Relaxed structures: Pnma CoB(110) on Fm-3m TaN(100)

3 cells of CoB(110) on 7 of TaN(100), with [1-11] along [01-3]; the film is strained by +2.4% and −4.8% in the plane and +1.3% along its normal. The learned potential PET-MAD placed the film on the substrate, for up to three pairs of terminations. DFT then relaxed up to 6 Å on each side of the interface, with the rest of the substrate held and the rest of the film rigid, and the same atoms of each slab alone.

The interface (48 B, 48 Co, 42 N and 42 Ta atoms), relaxed in r2SCAN+rVV10:
180
Lattice="3.1032 6.2063 0 -9.3095 3.1032 0 0 0 38.4" pbc="T T F"
N -6.484 3.003 7.679
N -3.381 3.003 7.679
N -0.277 3.003 7.679
N -6.484 6.106 7.679
N -3.381 6.106 7.679
N -0.277 6.106 7.679
N 2.826 6.106 7.679
Ta -1.831 1.448 8.04
Ta -8.037 4.551 8.04
Ta -4.934 4.551 8.04
Ta -1.831 4.551 8.04
Ta 1.272 4.551 8.04
Ta -4.934 7.654 8.04
Ta -1.831 7.654 8.04
Ta -6.444 3.025 9.966
Ta -3.341 3.025 9.966
Ta -0.238 3.025 9.966
Ta -6.444 6.128 9.966
Ta -3.341 6.128 9.966
Ta -0.238 6.128 9.966
Ta 2.865 6.128 9.966
N -1.789 1.476 10.217
N -7.995 4.58 10.217
N -4.892 4.58 10.217
N -1.789 4.58 10.217
N 1.314 4.58 10.217
N -4.892 7.683 10.217
N -1.789 7.683 10.217
N -6.507 3.011 12.22
N -3.404 3.011 12.22
N -0.301 3.011 12.22
N -6.507 6.114 12.22
N -3.404 6.114 12.22
N -0.301 6.114 12.22
N 2.802 6.114 12.22
Ta -1.844 1.462 12.432
Ta -8.05 4.565 12.432
Ta -4.947 4.565 12.432
Ta -1.844 4.565 12.432
Ta 1.259 4.565 12.432
Ta -4.947 7.668 12.432
Ta -1.844 7.668 12.432
N -1.912 1.786 14.544
Ta -6.481 2.709 14.456
Ta -0.131 2.988 14.493
Ta -3.345 3.298 14.466
N -7.904 4.22 14.512
N -1.552 4.619 14.531
N 1.349 4.581 14.53
Ta -6.7 5.998 14.492
Ta -3.371 6.119 14.529
Ta -0.053 6.212 14.494
Ta 2.691 6.229 14.515
N -5.18 7.619 14.518
N -1.581 7.683 14.505
N -5.136 4.545 14.554
Ta -1.705 1.397 16.644
Ta -8.164 4.633 16.587
Ta -4.823 4.585 16.635
Ta 1.281 4.61 16.623
Ta -4.855 7.642 16.633
Ta -1.923 7.583 16.608
N -6.477 3.046 16.72
Ta -1.944 4.596 16.665
N -6.482 6.093 16.712
N -3.381 2.946 16.76
N -0.327 3.128 16.78
N 2.904 6.035 16.773
N -0.266 6.137 16.751
N -3.411 6.115 16.929
N -8.07 4.611 18.708
N -1.878 7.655 18.671
N -1.668 1.514 18.75
N -4.892 4.546 18.825
N -1.892 4.555 18.806
N 1.321 4.603 18.836
N -4.942 7.635 18.771
Ta -6.483 6.057 18.976
Ta -6.519 2.955 19.066
Ta -3.329 2.953 19.121
Ta -0.339 6.101 19.201
Ta -0.277 3.123 19.271
Ta -3.38 6.188 19.448
Ta 2.965 6.199 19.426
Co -5.262 4.38 20.71
Co 1.758 4.272 20.771
Co -3.376 1.249 21.099
B -7.461 3.095 21.137
B -5.935 6.24 21.214
B 1.246 6.218 21.195
B -1.978 6.32 21.227
B -3.857 3.1 21.321
B -0.004 3.155 21.457
Co -5.785 2.023 21.565
Co -7.713 5.039 21.646
Co -0.45 5.05 21.681
Co -4.029 6.215 21.991
Co -6.194 9.291 21.975
Co -1.951 3.113 22.059
B -2.428 5 22.387
B -4.545 8.1 22.424
B -0.38 1.83 22.509
B -5.826 5.129 22.61
B 1.398 5.141 22.65
B -3.775 2.095 22.774
Co -4.221 3.995 23.032
Co -6.299 7.045 23
Co -2.127 0.849 23.086
Co -6.776 3.485 23.381
Co 0.48 3.473 23.419
Co -1.604 6.606 23.361
B -5.203 2.308 23.809
B -7.244 5.377 23.772
B -0.01 5.389 23.804
B -3.325 5.545 23.944
B -5.418 8.62 23.946
B -1.285 2.428 23.985
Co -1.737 4.327 24.348
Co -3.814 7.42 24.334
Co 0.323 1.193 24.36
Co -3.306 2.327 24.74
Co -5.382 5.416 24.697
Co 1.873 5.397 24.708
B -1.689 1.09 25.136
B -3.764 4.219 25.119
B -5.825 7.302 25.117
B -7.125 4.337 25.272
B 0.119 4.341 25.296
B -1.959 7.441 25.281
Co -5.548 3.144 25.672
Co -7.617 6.247 25.672
Co -0.376 6.247 25.672
Co -0.826 2.676 26.05
Co -2.894 5.779 26.05
Co -4.963 8.882 26.05
B -8.541 4.573 26.419
B -1.3 4.573 26.419
B -3.369 7.676 26.419
B -2.602 1.613 26.604
B -4.671 4.716 26.604
B -6.739 7.819 26.604
Co -0.983 0.406 27
Co -3.052 3.51 27
Co -5.121 6.613 27
Co -6.676 4.621 27.351
Co 0.564 4.621 27.351
Co -1.504 7.724 27.351
B -5.084 3.397 27.771
B -7.153 6.501 27.771
B 0.088 6.501 27.771
B -8.421 3.554 27.914
B -1.18 3.554 27.914
B -3.249 6.657 27.914
Co -6.819 2.354 28.25
Co 0.422 2.354 28.25
Co -1.647 5.457 28.25
Co -2.178 1.879 28.683
Co -4.247 4.982 28.683
Co -6.316 8.085 28.683
B -0.577 0.676 29.033
B -2.646 3.779 29.033
B -4.715 6.882 29.033
B -5.963 3.94 29.352
B 1.278 3.94 29.352
B -0.791 7.043 29.352
Co -4.387 2.722 29.657
Co -6.456 5.825 29.657
Co 0.785 5.825 29.657
Co -7.939 3.826 29.896
Co -0.698 3.826 29.896
Co -2.767 6.93 29.896
B -6.394 2.559 30.328
B 0.846 2.559 30.328
B -1.223 5.662 30.328
B -2.405 2.788 30.51
B -4.474 5.892 30.51
B 2.767 5.892 30.51
Co -0.843 1.567 30.722
Co -2.912 4.67 30.722
Co -4.981 7.773 30.722

The slab of Fm-3m TaN(100) alone (42 N and 42 Ta atoms), relaxed in r2SCAN+rVV10:
84
Lattice="3.1032 6.2063 0 -9.3095 3.1032 0 0 0 25.6" pbc="T T F"
N -6.484 3.003 7.027
N -3.381 3.003 7.027
N -0.277 3.003 7.027
N -6.484 6.106 7.027
N -3.381 6.106 7.027
N -0.277 6.106 7.027
N 2.826 6.106 7.027
Ta -1.831 1.448 7.388
Ta -8.037 4.551 7.388
Ta -4.934 4.551 7.388
Ta -1.831 4.551 7.388
Ta 1.272 4.551 7.388
Ta -4.934 7.654 7.388
Ta -1.831 7.654 7.388
Ta -6.444 3.025 9.313
Ta -3.341 3.025 9.313
Ta -0.238 3.025 9.313
Ta -6.444 6.128 9.313
Ta -3.341 6.128 9.313
Ta -0.238 6.128 9.313
Ta 2.865 6.128 9.313
N -1.789 1.476 9.565
N -7.995 4.58 9.565
N -4.892 4.58 9.565
N -1.789 4.58 9.565
N 1.314 4.58 9.565
N -4.892 7.683 9.565
N -1.789 7.683 9.565
N -6.507 3.011 11.568
N -3.404 3.011 11.568
N -0.301 3.011 11.568
N -6.507 6.114 11.568
N -3.404 6.114 11.568
N -0.301 6.114 11.568
N 2.802 6.114 11.568
Ta -1.844 1.462 11.779
Ta -8.05 4.565 11.779
Ta -4.947 4.565 11.779
Ta -1.844 4.565 11.779
Ta 1.259 4.565 11.779
Ta -4.947 7.668 11.779
Ta -1.844 7.668 11.779
Ta 0.037 3.157 13.749
Ta -3.063 6.261 13.75
Ta -9.271 3.156 13.751
Ta -6.17 3.158 13.751
Ta -3.065 3.154 13.752
Ta -6.168 6.26 13.752
Ta 0.038 6.261 13.752
N -4.629 1.605 14.065
N -1.522 1.601 14.065
N -7.732 4.708 14.065
N -4.626 4.706 14.063
N -1.524 4.706 14.064
N 1.577 4.707 14.063
N -4.626 7.807 14.064
N -6.26 3.116 16.026
N -3.153 3.106 16.029
N -0.052 3.113 16.026
N -6.258 6.213 16.031
N -3.153 6.21 16.025
N -0.054 6.218 16.029
N 3.054 6.207 16.026
Ta -1.603 1.555 16.273
Ta -7.823 4.663 16.272
Ta -4.71 4.66 16.272
Ta -1.608 4.66 16.272
Ta 1.492 4.663 16.273
Ta -4.705 7.762 16.272
Ta -1.616 7.767 16.272
Ta -0.003 0.023 18.191
Ta -6.208 3.127 18.191
Ta -3.105 3.129 18.191
Ta -0.003 3.126 18.192
Ta -6.207 6.229 18.192
Ta -3.106 6.228 18.191
Ta 0 6.229 18.191
N -4.662 1.572 18.595
N -1.564 1.577 18.599
N -7.766 4.677 18.595
N -4.665 4.678 18.6
N -1.561 4.679 18.597
N 1.544 4.676 18.599
N -4.666 7.784 18.597

The strained slab of Pnma CoB(110) alone (48 B and 48 Co atoms), relaxed in r2SCAN+rVV10:
96
Lattice="3.1032 6.2063 0 -9.3095 3.1032 0 0 0 23.04" pbc="T T F"
Co -3.35 1.254 6.597
Co -5.419 4.357 6.597
Co 1.822 4.357 6.597
B -3.863 3.137 6.843
B -5.932 6.24 6.843
B 1.308 6.24 6.843
B -7.098 3.368 7.029
B 0.142 3.368 7.029
B -1.926 6.471 7.029
Co -5.559 2.101 7.47
Co -7.628 5.204 7.47
Co -0.387 5.204 7.47
Co -9.105 3.207 7.688
Co -1.864 3.207 7.688
Co -3.933 6.311 7.688
B -0.305 1.992 8.014
B -2.373 5.095 8.014
B -4.442 8.198 8.014
B -3.618 2.125 8.314
B -5.687 5.228 8.314
B 1.554 5.228 8.314
Co -2.038 0.926 8.664
Co -4.106 4.029 8.664
Co -6.175 7.133 8.664
Co -6.703 3.579 9.114
Co 0.538 3.579 9.114
Co -1.531 6.682 9.114
B -5.104 2.38 9.465
B -7.172 5.483 9.465
B 0.068 5.484 9.465
B -1.217 2.52 9.588
B -3.285 5.623 9.588
B -5.354 8.726 9.588
Co 0.392 1.303 10.013
Co -1.677 4.406 10.013
Co -3.746 7.509 10.013
Co -3.225 2.395 10.365
Co -5.293 5.498 10.365
Co 1.947 5.498 10.365
B -1.614 1.189 10.766
B -3.682 4.292 10.766
B -5.751 7.395 10.766
B -7.05 4.434 10.956
B 0.19 4.434 10.956
B -1.878 7.537 10.956
Co -5.472 3.231 11.334
Co -7.541 6.334 11.334
Co -0.3 6.334 11.334
Co -7.991 2.763 11.711
Co -0.75 2.763 11.711
Co -2.819 5.866 11.711
B -8.465 4.66 12.081
B -1.224 4.66 12.081
B -3.293 7.764 12.081
B -2.526 1.7 12.266
B -4.595 4.804 12.266
B -6.664 7.907 12.266
Co -0.908 0.494 12.662
Co -2.977 3.597 12.662
Co -5.045 6.7 12.662
Co -4.532 1.606 13.012
Co -6.601 4.709 13.012
Co 0.64 4.709 13.012
B -5.009 3.485 13.432
B -7.077 6.588 13.432
B 0.163 6.588 13.432
B -8.345 3.641 13.576
B -1.105 3.641 13.576
B -3.174 6.745 13.576
Co -6.743 2.442 13.912
Co 0.498 2.442 13.912
Co -1.571 5.545 13.912
Co -2.103 1.966 14.345
Co -4.171 5.069 14.345
Co -6.24 8.173 14.345
B -0.502 0.763 14.694
B -2.57 3.866 14.694
B -4.639 6.97 14.694
B -5.887 4.027 15.014
B 1.353 4.027 15.014
B -0.716 7.13 15.014
Co -4.312 2.81 15.319
Co -6.38 5.913 15.319
Co 0.86 5.913 15.319
Co -7.863 3.914 15.558
Co -0.623 3.914 15.558
Co -2.692 7.017 15.558
B -6.319 2.646 15.99
B 0.922 2.646 15.99
B -1.147 5.749 15.99
B -2.33 2.876 16.171
B -4.398 5.979 16.171
B 2.842 5.979 16.171
Co -0.768 1.655 16.383
Co -2.837 4.758 16.383
Co -4.905 7.861 16.383

The interface (48 B, 48 Co, 42 N and 42 Ta atoms), relaxed in r2SCAN+rVV10:
180
Lattice="3.1032 6.2063 0 -9.3095 3.1032 0 0 0 38.4" pbc="T T F"
N -6.484 3.003 7.549
N -3.381 3.003 7.549
N -0.277 3.003 7.549
N -6.484 6.106 7.549
N -3.381 6.106 7.549
N -0.277 6.106 7.549
N 2.826 6.106 7.549
Ta -1.831 1.448 7.91
Ta -8.037 4.551 7.91
Ta -4.934 4.551 7.91
Ta -1.831 4.551 7.91
Ta 1.272 4.551 7.91
Ta -4.934 7.654 7.91
Ta -1.831 7.654 7.91
Ta -6.444 3.025 9.835
Ta -3.341 3.025 9.835
Ta -0.238 3.025 9.835
Ta -6.444 6.128 9.835
Ta -3.341 6.128 9.835
Ta -0.238 6.128 9.835
Ta 2.865 6.128 9.835
N -1.789 1.476 10.086
N -7.995 4.58 10.086
N -4.892 4.58 10.086
N -1.789 4.58 10.086
N 1.314 4.58 10.086
N -4.892 7.683 10.086
N -1.789 7.683 10.086
N -6.507 3.011 12.09
N -3.404 3.011 12.09
N -0.301 3.011 12.09
N -6.507 6.114 12.09
N -3.404 6.114 12.09
N -0.301 6.114 12.09
N 2.802 6.114 12.09
Ta -1.844 1.462 12.301
Ta -8.05 4.565 12.301
Ta -4.947 4.565 12.301
Ta -1.844 4.565 12.301
Ta 1.259 4.565 12.301
Ta -4.947 7.668 12.301
Ta -1.844 7.668 12.301
Ta -0.014 0.019 14.284
Ta 0.051 3.119 14.271
Ta -6.209 3.189 14.276
Ta -3.169 6.102 14.31
Ta -6.195 6.206 14.3
Ta 0.048 6.207 14.272
Ta -3.205 3.144 14.363
N -1.576 1.611 14.498
N -1.527 4.641 14.462
N -1.635 7.706 14.506
N -4.636 7.781 14.501
N -7.773 4.655 14.617
N 1.573 4.657 14.592
N -4.74 4.662 14.758
N 3.058 6.207 16.45
N -0.068 6.15 16.546
N -6.292 3.067 16.644
N -3.248 3.111 16.593
N -0.072 3.1 16.567
Ta -1.756 4.512 16.571
N -6.254 6.232 16.563
N -3.161 6.151 16.588
Ta -4.643 1.563 16.702
Ta -1.655 1.553 16.668
Ta -4.721 7.745 16.669
Ta 1.532 4.618 16.825
Ta -7.835 4.683 16.878
Ta -4.868 4.625 16.972
N -1.705 1.72 18.692
N -8.422 4.228 18.742
N -1.616 4.596 18.678
N 1.993 5.102 18.723
N -4.487 7.569 18.71
N -1.701 7.639 18.73
Ta 0.012 6.092 18.808
Ta 0.06 3.226 18.92
Ta -6.139 6.29 18.93
Ta -6.475 3.263 18.987
N -4.457 4.407 19.116
Ta -3.141 6.006 19.159
Ta -0.456 0.35 19.992
Ta -2.725 3.094 19.982
B -1.55 7.727 20.266
B -6.711 4.806 20.695
B 0.424 4.774 20.704
Co -5.018 3.489 21.034
Co -7.276 6.712 21.067
Co -0.008 6.711 21.147
Co -0.449 3.06 21.434
Co -2.459 6.178 21.374
Co -7.577 3.15 21.513
B -2.886 8.079 21.683
B -8.132 5.016 21.782
B -0.895 4.982 21.841
B -6.186 8.265 21.937
B -2.064 1.98 21.973
B -4.138 5.169 21.971
Co -2.602 3.915 22.353
Co -4.602 7.055 22.36
Co -0.465 0.838 22.494
Co -6.138 5.071 22.683
Co 1.035 5.065 22.75
Co -4.144 1.941 22.803
B -4.578 3.84 23.122
B -6.632 6.962 23.096
B 0.58 6.945 23.172
B -7.896 4.002 23.34
B -0.717 3.974 23.335
B -2.76 7.105 23.294
Co -6.329 2.791 23.705
Co 0.912 2.784 23.678
Co -1.188 5.875 23.706
Co -1.649 2.329 24.092
Co -3.703 5.431 24.065
Co -5.765 8.522 24.074
B -4.186 7.33 24.445
B -0.035 1.13 24.504
B -2.125 4.229 24.488
B -3.425 1.261 24.641
B -5.474 4.363 24.624
B 1.77 4.362 24.619
Co -3.864 3.158 25.04
Co 1.31 6.25 25.033
Co -5.931 6.251 25.013
Co -0.255 4.242 25.385
Co -7.491 4.252 25.394
Co -2.335 7.345 25.389
B -5.897 3.035 25.795
B 1.344 3.035 25.795
B -0.725 6.138 25.795
B -9.255 3.174 25.967
B -2.014 3.174 25.967
B -4.083 6.277 25.967
Co -0.406 1.979 26.349
Co -2.475 5.083 26.349
Co -4.544 8.186 26.349
Co -2.95 1.49 26.705
Co -5.019 4.594 26.705
Co 2.222 4.594 26.705
B -3.429 3.384 27.104
B -5.498 6.487 27.104
B 1.743 6.487 27.104
B -6.769 3.561 27.302
B 0.472 3.561 27.302
B -1.597 6.664 27.302
Co -5.159 2.345 27.688
Co -7.228 5.448 27.688
Co 0.013 5.448 27.688
Co -8.803 3.428 27.993
Co -1.562 3.428 27.993
Co -3.631 6.532 27.993
B 0.044 2.233 28.413
B -2.025 5.336 28.413
B -4.093 8.439 28.413
B -3.31 2.346 28.637
B -5.379 5.449 28.637
B 1.862 5.449 28.637
Co -1.728 1.135 28.932
Co -3.796 4.239 28.932
Co -5.865 7.342 28.932
Co -6.321 3.825 29.372
Co 0.919 3.825 29.372
Co -1.149 6.928 29.372
B -4.76 2.605 29.831
B -6.829 5.708 29.831
B 0.412 5.708 29.831
B -8.048 2.817 29.96
B -0.807 2.817 29.96
B -2.876 5.92 29.96
Co 0.728 1.57 30.165
Co -1.34 4.673 30.165
Co -3.409 7.776 30.165
Co -2.748 2.66 30.551
Co -4.817 5.763 30.551
Co 2.424 5.763 30.551
B -1.157 1.396 30.888
B -3.225 4.499 30.888
B -5.294 7.602 30.888

The strained slab of Pnma CoB(110) alone (48 B and 48 Co atoms), relaxed in r2SCAN+rVV10:
96
Lattice="3.1032 6.2063 0 -9.3095 3.1032 0 0 0 23.04" pbc="T T F"
B -4.552 1.626 6.473
B -6.621 4.729 6.473
B 0.62 4.729 6.473
Co -5.052 3.545 6.752
Co -7.121 6.648 6.752
Co 0.12 6.648 6.752
Co -7.517 3.133 7.205
Co -0.276 3.133 7.204
Co -2.345 6.236 7.205
B -8.082 4.997 7.415
B -0.841 4.997 7.415
B -2.91 8.1 7.415
B -1.982 2.043 7.633
B -4.051 5.146 7.633
B -6.12 8.249 7.633
Co -0.437 0.799 8.055
Co -2.506 3.902 8.055
Co -4.574 7.006 8.055
Co -4.044 1.902 8.395
Co -6.113 5.005 8.395
Co 1.128 5.005 8.395
B -4.51 3.796 8.74
B -6.579 6.899 8.74
B 0.662 6.899 8.74
B -7.879 3.95 8.979
B -0.638 3.95 8.979
B -2.707 7.053 8.979
Co -6.263 2.741 9.374
Co 0.977 2.741 9.374
Co -1.091 5.844 9.374
Co -1.601 2.273 9.725
Co -3.67 5.377 9.725
Co -5.739 8.48 9.725
B -0.01 1.078 10.112
B -2.079 4.181 10.112
B -4.147 7.284 10.112
B -3.345 1.217 10.29
B -5.414 4.32 10.29
B 1.827 4.32 10.29
Co -3.811 3.108 10.681
Co -5.88 6.212 10.681
Co 1.361 6.212 10.681
Co -7.455 4.199 11.04
Co -0.214 4.199 11.04
Co -2.283 7.302 11.04
B -5.845 2.993 11.446
B 1.395 2.993 11.446
B -0.674 6.096 11.446
B -9.204 3.133 11.618
B -1.963 3.133 11.618
B -4.032 6.236 11.618
Co -0.355 1.938 12
Co -2.424 5.041 12
Co -4.492 8.144 12
Co -2.898 1.449 12.356
Co -4.967 4.552 12.356
Co 2.273 4.552 12.356
B -3.378 3.342 12.755
B -5.446 6.445 12.755
B 1.794 6.445 12.755
B -6.717 3.52 12.953
B 0.523 3.52 12.953
B -1.545 6.623 12.953
Co -5.108 2.304 13.339
Co -7.176 5.407 13.339
Co 0.064 5.407 13.339
Co -8.752 3.387 13.644
Co -1.511 3.387 13.644
Co -3.58 6.49 13.644
B 0.095 2.192 14.064
B -1.973 5.295 14.064
B -4.042 8.398 14.064
B -3.259 2.304 14.288
B -5.328 5.407 14.288
B 1.913 5.408 14.288
Co -1.676 1.094 14.583
Co -3.745 4.197 14.583
Co -5.814 7.301 14.583
Co -6.27 3.784 15.023
Co 0.971 3.784 15.023
Co -1.098 6.887 15.023
B -4.708 2.564 15.482
B -6.777 5.667 15.482
B 0.463 5.667 15.482
B -7.996 2.775 15.611
B -0.756 2.775 15.611
B -2.824 5.878 15.611
Co -8.53 4.632 15.816
Co -1.289 4.632 15.816
Co -3.358 7.735 15.816
Co -2.697 2.618 16.202
Co -4.765 5.721 16.202
Co 2.475 5.721 16.202
B -1.105 1.354 16.539
B -3.174 4.457 16.539
B -5.243 7.561 16.539
